Relaxed crystal structures

V2GaAl5 (P-4m2), relaxed in r2SCAN:
{"group": "P-4m2", "cell": {"a": 3.732, "c": 8.248}, "sites": [["Ga", "1a", 0, 0, 0], ["Al", "1b", 0.5, 0.5, 0], ["Al", "1c", 0.5, 0.5, 0.5], ["Al", "1d", 0, 0, 0.5], ["V", "2g", 0, 0.5, 0.2502], ["Al", "2g", 0, 0.5, 0.7488]]}

VGaAl2 (I-4m2), relaxed in r2SCAN:
{"group": "I-4m2", "cell": {"a": 3.716, "c": 8.269}, "sites": [["V", "2a", 0, 0, 0], ["Al", "2b", 0, 0, 0.5], ["Ga", "2c", 0, 0.5, 0.25], ["Al", "2d", 0, 0.5, 0.75]]}

TaVAl6 (P4/mmm), relaxed in r2SCAN:
{"group": "P4/mmm", "cell": {"a": 3.794, "c": 8.373}, "sites": [["V", "1a", 0, 0, 0], ["Ta", "1d", 0.5, 0.5, 0.5], ["Al", "1b", 0, 0, 0.5], ["Al", "1c", 0.5, 0.5, 0], ["Al", "4i", 0, 0.5, 0.2442]]}

V2BeAl4Si (Pmm2), relaxed in PBE:
{"group": "Pmm2", "cell": {"a": 3.657, "b": 3.677, "c": 8.048}, "sites": [["V", "1a", 0, 0, 0], ["Al", "1d", 0.5, 0.5, -0.01], ["V", "1d", 0.5, 0.5, 0.4855], ["Be", "1a", 0, 0, 0.4967], ["Si", "1b", 0, 0.5, 0.2525], ["Al", "1c", 0.5, 0, 0.2519], ["Al", "1b", 0, 0.5, 0.7316], ["Al", "1c", 0.5, 0, 0.7303]]}

VGaAl2 (P4/nmm), relaxed in r2SCAN:
{"group": "P4/nmm", "origin": 1, "cell": {"a": 3.731, "c": 8.238}, "sites": [["Ga", "2a", 0, 0, 0], ["Al", "2b", 0, 0, 0.5], ["V", "2c", 0, 0.5, 0.2502], ["Al", "2c", 0, 0.5, 0.7478]]}

VGaAl2 (P42/mmc), relaxed in r2SCAN:
{"group": "P4_2/mmc", "cell": {"a": 3.719, "c": 8.257}, "sites": [["V", "2c", 0, 0.5, 0], ["Al", "2d", 0, 0.5, 0.5], ["Ga", "2e", 0, 0, 0.25], ["Al", "2f", 0.5, 0.5, 0.25]]}

V3Ga2Al7 (I4/mmm), relaxed in r2SCAN:
{"group": "I4/mmm", "cell": {"a": 3.735, "c": 24.719}, "sites": [["V", "2a", 0, 0, 0], ["Al", "2b", 0, 0, 0.5], ["Al", "8g", 0, 0.5, 0.0834], ["V", "4e", 0, 0, 0.3333], ["Al", "4e", 0, 0, 0.1659], ["Ga", "4d", 0, 0.5, 0.25]]}

MgV2Al4Si (Pmm2), relaxed in PBE:
{"group": "Pmm2", "cell": {"a": 3.789, "b": 3.806, "c": 8.196}, "sites": [["V", "1a", 0, 0, 0], ["Al", "1d", 0.5, 0.5, -0.0082], ["V", "1d", 0.5, 0.5, 0.4836], ["Mg", "1a", 0, 0, 0.4909], ["Si", "1b", 0, 0.5, 0.2442], ["Al", "1c", 0.5, 0, 0.2424], ["Al", "1b", 0, 0.5, 0.7429], ["Al", "1c", 0.5, 0, 0.7429]]}

HfCrAl6 (Cmmm), relaxed in PBE:
{"group": "Cmmm", "cell": {"a": 5.451, "b": 8.52, "c": 5.484}, "sites": [["Hf", "2a", 0, 0, 0], ["Cr", "2c", 0.5, 0, 0.5], ["Al", "2b", 0.5, 0, 0], ["Al", "2d", 0, 0, 0.5], ["Al", "8m", 0.25, 0.25, 0.2548]]}

HfVAl5Si (Pmm2), relaxed in PBE:
{"group": "Pmm2", "cell": {"a": 3.825, "b": 3.852, "c": 8.451}, "sites": [["V", "1a", 0, 0, 0], ["Al", "1d", 0.5, 0.5, -0.0076], ["Hf", "1d", 0.5, 0.5, 0.4859], ["Al", "1a", 0, 0, 0.5024], ["Si", "1b", 0, 0.5, 0.2338], ["Al", "1c", 0.5, 0, 0.2344], ["Al", "1b", 0, 0.5, 0.7526], ["Al", "1c", 0.5, 0, 0.7539]]}

TaVAl6 (Cmmm), relaxed in r2SCAN:
{"group": "Cmmm", "cell": {"a": 5.367, "b": 8.387, "c": 5.368}, "sites": [["Ta", "2a", 0, 0, 0], ["V", "2c", 0.5, 0, 0.5], ["Al", "2b", 0.5, 0, 0], ["Al", "2d", 0, 0, 0.5], ["Al", "8m", 0.25, 0.25, 0.2524]]}

V4Ga3Al9 (Pmm2), relaxed in r2SCAN:
{"group": "Pmm2", "cell": {"a": 3.732, "b": 3.73, "c": 16.491}, "sites": [["V", "1b", 0, 0.5, 0.1248], ["V", "1b", 0, 0.5, 0.6249], ["V", "1c", 0.5, 0, 0.3748], ["V", "1c", 0.5, 0, 0.8751], ["Ga", "1a", 0, 0, 0.7498], ["Ga", "1a", 0, 0, 1], ["Ga", "1d", 0.5, 0.5, 0], ["Al", "1a", 0, 0, 0.2498], ["Al", "1a", 0, 0, 0.4998], ["Al", "1b", 0, 0.5, 0.3749], ["Al", "1b", 0, 0.5, 0.8744], ["Al", "1c", 0.5, 0, 0.1261], ["Al", "1c", 0.5, 0, 0.6241], ["Al", "1d", 0.5, 0.5, 0.2498], ["Al", "1d", 0.5, 0.5, 0.4998], ["Al", "1d", 0.5, 0.5, 0.75]]}

V3Ga2Al7 (Fmmm), relaxed in r2SCAN:
{"group": "Fmmm", "cell": {"a": 15.811, "b": 5.288, "c": 8.244}, "sites": [["V", "4a", 0, 0, 0], ["V", "8g", 0.3336, 0, 0], ["Al", "4b", 0, 0, 0.5], ["Al", "8g", 0.1664, 0, 0], ["Ga", "8f", 0.25, 0.25, 0.25], ["Al", "16l", 0.0835, 0.25, 0.25]]}

VAl3 (I4/mmm), relaxed in r2SCAN:
{"group": "I4/mmm", "cell": {"a": 3.764, "c": 32.665}, "sites": [["V", "4e", 0, 0, 0.061], ["V", "4e", 0, 0, 0.313], ["Al", "4e", 0, 0, 0.1874], ["Al", "4e", 0, 0, 0.4384], ["Al", "4c", 0, 0.5, 0], ["Al", "8g", 0, 0.5, 0.1244], ["Al", "4d", 0, 0.5, 0.25]]}
